Relaxed surfaces of YCa2C6 (Immm)

Miller indices refer to the conventional cell with roughly a = 3.8 Å, b = 11.4 Å, c = 6.3 Å. A slab's termination, or an adsorbate's site, needn't be the most stable one. Unless it was free, the lattice is the bulk crystal's, which may come from another functional.

A (130) slab (24 C, 8 Ca and 4 Y atoms), relaxed in r2SCAN:
36
Lattice="6.2887 0 0 -3.1443 8.017 0 0 0 23.4206" pbc="T T F"
C 2.512 2.664 7.613
C 3.777 2.664 7.613
C -0.63 5.272 7.624
C 0.63 5.272 7.624
C 0.632 0.058 7.736
C 5.657 0.058 7.736
Ca 3.144 5.328 7.781
Ca 0 8.002 7.789
Y 0 2.683 7.874
C -0.637 2.622 10.342
C 0.637 2.622 10.342
C 2.51 0.005 10.378
C 3.779 0.005 10.378
Ca 3.144 2.659 10.363
Ca 0 5.369 10.405
C 2.51 5.395 10.42
C 3.779 5.395 10.42
Y 3.144 8.013 10.399
C -0.634 5.35 13.042
C 0.634 5.35 13.042
Y 3.144 5.359 13.021
C -2.51 7.977 13.001
Ca 0 8.003 13.015
C 2.51 7.977 13.001
Ca 0 2.696 13.058
C 2.508 2.733 13.079
C 3.781 2.733 13.079
Y 3.144 2.672 15.547
Ca 0 0.027 15.639
Ca 0 5.37 15.632
C 2.513 5.297 15.684
C 3.776 5.297 15.684
C 2.514 0.083 15.797
C 3.774 0.083 15.797
C -0.632 2.691 15.808
C 0.632 2.691 15.808
